Relaxed structures from a DFT study of the aqueous equilibrium [Fe(H2O)6]³⁺ + C5H8NO2⁻ ⇌ [Fe(C5H9NO2)(OH)(H2O)4]²⁺ + H2O; ligand, in any protonation state: L-prolinate

They can include metastable forms and fragments. Learned potentials proposed many of the starting structures.

A dissolved species (5 C, 1 Fe, 18 H, 1 N and 7 O atoms, charge +2, sextet), relaxed in B3LYP-D4 in a continuum of water:
32
pbc="F F F"
Fe 1.041 -0.587 -0.102
O -1.709 -0.058 -3.082
C -1.176 -0.166 -1.98
O 0.096 -0.385 -1.832
C -1.982 -0.076 -0.692
C -2.8 1.225 -0.571
C -1.877 2.137 0.242
C -1.277 1.172 1.258
N -1.061 -0.092 0.479
H -2.624 -0.969 -0.67
H -3.075 1.626 -1.555
H -3.725 1.022 -0.011
H -2.405 2.968 0.728
H -1.085 2.56 -0.399
H -1.992 0.96 2.068
H -0.34 1.52 1.706
H -1.27 -0.9 1.067
O 0.959 -0.904 2.171
O 3.012 -1.116 0.709
O 0.599 -2.607 -0.115
O 2.561 -0.669 -1.761
O 1.634 1.359 0.235
H 0.855 -0.122 2.738
H 0.347 -1.571 2.524
H 3.544 -1.768 0.225
H 2.895 -1.457 1.612
H 0.343 -2.996 -0.97
H 1.234 -3.219 0.297
H 2.133 -0.311 -2.556
H 3.378 -0.158 -1.638
H 1.181 2.055 -0.273
H 2.589 1.527 0.149

A dissolved species (5 C, 1 Fe, 18 H, 1 N and 7 O atoms, charge +2, sextet), relaxed in B3LYP-D4 in a continuum of water:
32
pbc="F F F"
Fe 0.46 -1.093 -0.275
O -2.94 -0.31 1.843
C -1.848 -0.218 1.288
O -1.407 -1.098 0.441
C -0.889 0.936 1.573
C -1.554 2.314 1.487
C -1.529 2.587 -0.02
C -0.172 2.032 -0.465
N 0.165 0.944 0.525
H -0.433 0.735 2.554
H -0.939 3.048 2.031
H -2.561 2.313 1.925
H -2.347 2.04 -0.516
H -1.633 3.652 -0.27
H -0.191 1.631 -1.484
H 0.619 2.792 -0.407
H 1.064 1.162 0.959
O 2.141 0.092 -1.228
O 0.051 -3.143 0.422
O 1.766 -1.25 1.348
O -0.458 -0.828 -2.11
O 1.768 -2.446 -1.423
H 1.887 0.678 -1.96
H 2.715 0.624 -0.652
H -0.9 -3.277 0.566
H 0.381 -3.923 -0.053
H 2.038 -2.157 1.569
H 2.572 -0.706 1.363
H -1.428 -0.881 -2.137
H -0.117 -1.276 -2.903
H 1.339 -3.063 -2.039
H 2.381 -1.909 -1.953

A dissolved species (5 C, 1 Fe, 18 H, 1 N and 7 O atoms, charge +2, sextet), relaxed in B3LYP-D4 in a continuum of water:
32
pbc="F F F"
Fe 0.874 1.738 -1.347
O -1.041 0.469 1.164
C -0.035 -0.168 0.807
O 0.784 0.179 -0.11
C 0.305 -1.493 1.49
C 0.215 -2.717 0.554
C -1.211 -3.236 0.768
C -1.415 -3.065 2.268
N -0.715 -1.759 2.571
H 1.296 -1.389 1.951
H 0.433 -2.443 -0.486
H 0.951 -3.468 0.875
H -1.938 -2.624 0.21
H -1.334 -4.284 0.462
H -0.899 -3.847 2.84
H -2.458 -2.991 2.596
H -1.385 -0.97 2.555
O 2.44 1.278 -2.19
O 0.677 3.521 -2.518
O 1.838 2.892 0.156
O -0.955 2.479 -0.536
O -0.409 0.715 -2.694
H -1.174 1.853 0.21
H -0.285 -1.766 3.503
H 2.825 1.82 -2.896
H -0.233 3.784 -2.74
H 1.167 3.523 -3.358
H 1.317 3.61 0.553
H 2.682 3.29 -0.117
H -0.94 3.375 -0.164
H -1.307 1.079 -2.779
H -0.071 0.615 -3.599

A dissolved species (5 C, 1 Fe, 16 H, 1 N and 6 O atoms, charge +2, sextet), relaxed in B3LYP-D4 in a continuum of water:
29
pbc="F F F"
Fe -1.435 1.713 -1.136
O 0.101 0.901 0.371
C 0.312 0.012 -0.488
O -0.33 0.031 -1.59
C 1.289 -1.111 -0.245
C 0.619 -2.5 -0.143
C 1.462 -3.228 0.91
C 1.751 -2.136 1.933
N 1.994 -0.913 1.077
H 2.048 -1.094 -1.039
H 0.607 -2.999 -1.12
H -0.418 -2.39 0.208
H 2.402 -3.596 0.469
H 0.934 -4.077 1.364
H 2.629 -2.303 2.567
H 0.875 -1.921 2.557
H 3.001 -0.779 0.917
O -1.967 3.262 0.152
O 0.152 2.939 -1.739
O -2.787 0.532 -0.056
O -2.474 1.948 -2.61
H 1.649 -0.055 1.534
H -2.371 3.021 1.004
H -1.29 3.934 0.346
H 0.783 3.222 -1.055
H -0.079 3.735 -2.249
H -3.729 0.755 -0.15
H -2.623 0.417 0.895
H -3.106 2.682 -2.683

A dissolved species (5 C, 1 Fe, 16 H, 1 N and 6 O atoms, charge +2, sextet), relaxed in B3LYP-D4 in a continuum of water:
29
pbc="F F F"
Fe 1.257 -0.368 0.223
O 0.717 -1.02 -1.494
C -0.544 -1.202 -1.798
O -0.907 -1.648 -2.878
C -1.551 -0.852 -0.699
C -2.63 0.143 -1.161
C -2.04 1.5 -0.764
C -1.415 1.205 0.596
N -0.864 -0.189 0.456
H -1.983 -1.809 -0.369
H -3.561 -0.048 -0.606
H -2.842 0.044 -2.234
H -2.792 2.298 -0.703
H -1.264 1.81 -1.483
H -0.621 1.905 0.884
H -2.178 1.193 1.388
H -1.051 -0.715 1.314
O 3.31 -0.714 0.037
O 1.217 -2.27 1.073
O 1.487 0.389 2.152
O 1.578 1.526 -0.528
H 3.73 -1.394 0.591
H 2.405 0.525 2.445
H 1.026 -2.336 2.025
H 2.173 2.135 -0.057
H 1.772 1.61 -1.477
H 0.666 -2.939 0.629
H 3.918 0.045 0.003
H 0.989 1.176 2.435

A dissolved species (5 C, 1 Fe, 18 H, 1 N and 7 O atoms, charge +2, sextet), relaxed in B3LYP-D4 in a continuum of water:
32
pbc="F F F"
Fe 0.843 -2.225 0.037
O 0.11 0.674 -1.512
C 0.107 0.667 -0.269
O 0.352 -0.346 0.471
C -0.203 1.952 0.497
C -1.486 1.876 1.349
C -2.576 2.408 0.411
C -1.88 3.562 -0.3
N -0.467 3.058 -0.496
H 0.683 2.208 1.092
H -1.67 0.855 1.706
H -1.375 2.534 2.223
H -3.472 2.748 0.947
H -2.878 1.636 -0.314
H -2.297 3.831 -1.278
H -1.819 4.454 0.336
H -0.347 2.653 -1.441
O -0.731 -3.031 0.547
O 1.8 -2.541 1.887
O 1.787 -4.03 -0.614
O 0.405 -1.91 -1.999
O 2.805 -1.42 -0.473
H 0.263 -0.923 -2.064
H 0.22 3.816 -0.408
H -0.825 -3.994 0.478
H 1.224 -2.605 2.667
H 2.516 -1.925 2.119
H 1.801 -4.744 0.046
H 1.417 -4.423 -1.423
H -0.428 -2.324 -2.279
H 3.328 -1.965 -1.084
H 2.793 -0.528 -0.86

A dissolved species (5 C, 1 Fe, 18 H, 1 N and 7 O atoms, charge +2, sextet), relaxed in B3LYP-D4 in a continuum of water:
32
pbc="F F F"
Fe 0.261 -1.039 2.106
O 2.404 0.143 -0.293
C 1.237 -0.107 -0.64
O 0.343 -0.656 0.091
C 0.805 0.282 -2.056
C 0.763 1.808 -2.267
C -0.665 2.184 -1.859
C -1.498 1.054 -2.454
N -0.619 -0.168 -2.287
H 1.464 -0.23 -2.768
H 1.54 2.315 -1.681
H 0.932 2.028 -3.332
H -0.764 2.2 -0.762
H -0.979 3.163 -2.248
H -1.66 1.192 -3.53
H -2.457 0.868 -1.956
H -0.687 -0.793 -3.099
O -0.158 1.042 2.263
O 2.295 -0.625 2.2
O 0.06 -1.384 3.895
O -1.786 -1.41 1.669
O 0.726 -3.022 1.552
H -2.419 -1.201 2.377
H 0.37 -3.72 2.128
H 2.544 -0.271 1.291
H -0.804 -1.503 4.321
H -0.767 1.299 2.976
H 2.554 0.045 2.854
H -0.905 -0.713 -1.456
H -2.12 -0.97 0.868
H 0.487 -3.27 0.642
H -0.495 1.462 1.453

A dissolved species (5 C, 1 Fe, 16 H, 1 N and 6 O atoms, charge +2, sextet), relaxed in B3LYP-D4 in a continuum of water:
29
pbc="F F F"
Fe -2.179 0.813 -0.682
O 0.021 0.935 0.013
C 0.17 -0.116 -0.654
O -0.82 -0.61 -1.287
C 1.505 -0.83 -0.727
C 1.484 -2.234 -0.086
C 1.918 -1.976 1.361
C 3.018 -0.933 1.207
N 2.52 -0.053 0.077
H 1.818 -0.852 -1.779
H 0.495 -2.7 -0.175
H 2.216 -2.871 -0.603
H 2.289 -2.88 1.862
H 1.082 -1.569 1.952
H 3.961 -1.383 0.871
H 3.198 -0.304 2.087
H 2.056 0.791 0.451
O -2.443 -0.214 1.125
O -1.538 2.098 -2.205
O -3.733 0.295 -1.47
O -2.66 2.539 0.385
H -4.561 0.791 -1.355
H -2.235 3.37 0.11
H -2.228 2.611 -2.659
H -3.352 -0.267 1.466
H -2.595 2.501 1.355
H -0.822 2.722 -1.996
H -1.881 0.05 1.874
H 3.294 0.273 -0.515

A dissolved species (5 C, 1 Fe, 16 H, 1 N and 6 O atoms, charge +2, sextet), relaxed in B3LYP-D4 in a continuum of water:
29
pbc="F F F"
Fe -0.899 0.89 0.243
O -0.575 0.825 -1.642
C 0.55 0.369 -2.133
O 0.787 0.344 -3.333
C 1.581 -0.106 -1.105
C 2.073 -1.542 -1.357
C 1.128 -2.385 -0.496
C 0.988 -1.543 0.767
N 0.986 -0.123 0.27
H 2.401 0.626 -1.14
H 2.055 -1.797 -2.424
H 3.109 -1.638 -0.997
H 1.519 -3.388 -0.278
H 0.15 -2.497 -0.993
H 0.077 -1.751 1.343
H 1.858 -1.673 1.428
H 1.549 0.459 0.895
O 0.1 2.704 0.432
O -0.908 0.793 2.328
O -2.659 2.02 0.217
O -2.088 -0.79 0.183
H -0.036 3.223 1.244
H 0.036 3.326 -0.314
H -0.622 -0.011 2.796
H -1.731 1.083 2.76
H -3.499 1.6 0.469
H -2.663 2.916 0.593
H -2.538 -0.995 -0.655
H -2.73 -0.94 0.899

A dissolved species (5 C, 1 Fe, 18 H, 1 N and 7 O atoms, charge +2, sextet), relaxed in B3LYP-D4 in a continuum of water:
32
pbc="F F F"
Fe -0.27 -0.245 2.315
O 1.807 1.541 0.274
C 1.182 0.596 -0.238
O 0.444 -0.237 0.389
C 1.278 0.404 -1.754
C 0.618 1.553 -2.541
C -0.837 1.094 -2.686
C -0.696 -0.394 -2.99
N 0.494 -0.824 -2.155
H 2.333 0.259 -2.016
H 0.731 2.512 -2.021
H 1.097 1.635 -3.528
H -1.388 1.243 -1.743
H -1.375 1.618 -3.487
H -0.435 -0.571 -4.041
H -1.56 -1.01 -2.714
H 1.083 -1.497 -2.66
O -1.66 1.16 1.56
O 0.992 1.35 2.747
O -1.008 -0.363 3.99
O -1.469 -1.828 1.555
O 1.315 -1.591 2.716
H -1.126 -2.256 0.752
H 1.709 -2.023 1.939
H 1.684 1.158 3.401
H -1.678 -1.025 4.226
H -2.537 1.163 1.98
H 1.454 1.567 1.879
H 0.18 -1.283 -1.284
H -1.679 -2.545 2.177
H 1.128 -2.297 3.357
H -1.812 1.137 0.6

A dissolved species with 12 outer waters (5 C, 1 Fe, 42 H, 1 N and 19 O atoms, charge +2, sextet), relaxed in B3LYP-D4 in a continuum of water:
68
pbc="F F F"
Fe -0.348 -1.334 -0.441
O -1.962 1.153 -2.054
C -1.819 1.277 -0.829
O -1.345 0.386 -0.037
C -2.255 2.56 -0.133
C -3.658 2.449 0.522
C -4.583 3.227 -0.424
C -3.691 4.355 -0.929
N -2.371 3.671 -1.136
H -1.489 2.84 0.598
H -3.962 1.402 0.658
H -3.626 2.926 1.512
H -5.482 3.61 0.079
H -4.903 2.594 -1.267
H -4.007 4.819 -1.871
H -3.543 5.131 -0.166
H -2.329 3.251 -2.077
O -1.522 -2.317 0.65
O 1.079 -1.118 1.054
O 0.717 -3.042 -1.088
O -1.505 -1.511 -2.216
O 0.913 -0.154 -1.644
H -1.705 -0.576 -2.464
H -1.547 4.312 -1.026
H -1.363 -3.274 0.703
H 1.097 -1.863 1.723
H 2.02 -0.902 0.812
H 0.568 -3.816 -0.468
H 0.513 -3.314 -2.014
H -0.996 -1.931 -2.954
H 1.457 -0.548 -2.37
H 1.435 0.594 -1.257
O 0.86 -3.061 2.84
H 1.516 -3.164 3.571
H 0.049 -2.657 3.229
O 0.247 -4.801 0.824
H 0.678 -5.667 0.873
H 0.534 -4.299 1.627
O 2.425 -1.376 -3.547
H 3.006 -0.897 -4.157
H 3.008 -1.813 -2.871
O 3.578 -0.395 0.379
H 3.334 0.502 0.041
H 4.209 -0.255 1.101
O -0.086 5.061 -0.391
H 0.323 4.412 0.228
H 0.582 5.211 -1.077
O 0.207 -2.932 -3.753
H 0.094 -3.532 -4.505
H 1.034 -2.418 -3.912
O -1.488 -1.638 3.289
H -1.153 -0.724 3.295
H -1.593 -1.839 2.323
O -0.18 1.014 2.427
H 0.482 0.339 2.17
H -0.823 0.917 1.694
O 1.081 3.208 1.341
H 1.65 3.618 2.011
H 0.604 2.473 1.807
O 2.407 1.844 -0.596
H 2.796 2.47 -1.227
H 1.962 2.391 0.102
O 2.704 -3.412 4.848
H 2.846 -2.615 5.384
H 3.583 -3.63 4.501
O 3.503 -2.566 -1.372
H 2.577 -2.826 -1.176
H 3.658 -1.806 -0.769
